Relaxed crystal structures

AgInSnSe4 (I-4), relaxed in r2SCAN+rVV10:
{"group": "I-4", "cell": {"a": 5.866, "c": 11.311}, "sites": [["Ag", "2a", 0, 0, 0], ["In", "2c", 0, 0.5, 0.25], ["Sn", "2b", 0, 0, 0.5], ["Se", "8g", 0.218, 0.2672, 0.6374]]}

Na2Cu2HfS4 (C2/m), relaxed in r2SCAN+rVV10:
{"group": "C2/m", "cell": {"a": 13.586, "b": 3.691, "c": 7.006, "beta": 112.48}, "sites": [["Na", "4i", 0.1384, 0, 0.5601], ["Cu", "4i", 0.319, 0, 0.0124], ["Hf", "2a", 0, 0, 0], ["S", "4i", 0.2031, 0, 0.2029], ["S", "4i", 0.4896, 0, 0.2471]]}

AgZnCl3 (C2/c), relaxed in r2SCAN+rVV10:
{"group": "C2/c", "cell": {"a": 12.62, "b": 11.525, "c": 6.574, "beta": 102.34}, "sites": [["Ag", "4e", 0, 0.0992, 0.25], ["Ag", "4e", 0, 0.7274, 0.25], ["Zn", "8f", 0.1981, 0.4128, 0.2817], ["Cl", "8f", 0.1204, 0.0837, 0.64], ["Cl", "8f", 0.1308, 0.2518, 0.1144], ["Cl", "8f", 0.1321, 0.4271, 0.5837]]}

SrAlF5 (P21/c), relaxed in r2SCAN+rVV10:
{"group": "P2_1/c", "cell": {"a": 8.892, "b": 7.407, "c": 13.37, "beta": 127.7}, "sites": [["Sr", "4e", 0.1731, 0.2172, 0.3586], ["Sr", "4e", 0.2664, 0.7194, 0.5403], ["Al", "4e", 0.2944, 0.2067, 0.6634], ["Al", "4e", 0.306, 0.6948, 0.3136], ["F", "4e", 0.0727, 0.213, 0.6363], ["F", "4e", 0.1181, 0.7278, 0.1498], ["F", "4e", 0.1515, 0.5598, 0.3314], ["F", "4e", 0.2216, 0.6119, 0.8482], ["F", "4e", 0.2284, 0.0499, 0.5425], ["F", "4e", 0.2357, 0.1107, 0.0583], ["F", "4e", 0.3735, 0.0145, 0.7779], ["F", "4e", 0.3963, 0.1589, 0.3014], ["F", "4e", 0.4589, 0.691, 0.7869], ["F", "4e", 0.4926, 0.6808, 0.478]]}

Cs2InH5 (P4/mmm), relaxed in r2SCAN+rVV10:
{"group": "P4/mmm", "cell": {"a": 6.483, "c": 4.097}, "sites": [["Cs", "2e", 0, 0.5, 0.5], ["In", "1a", 0, 0, 0], ["H", "1b", 0, 0, 0.5], ["H", "4j", 0.209, 0.209, 0]]}
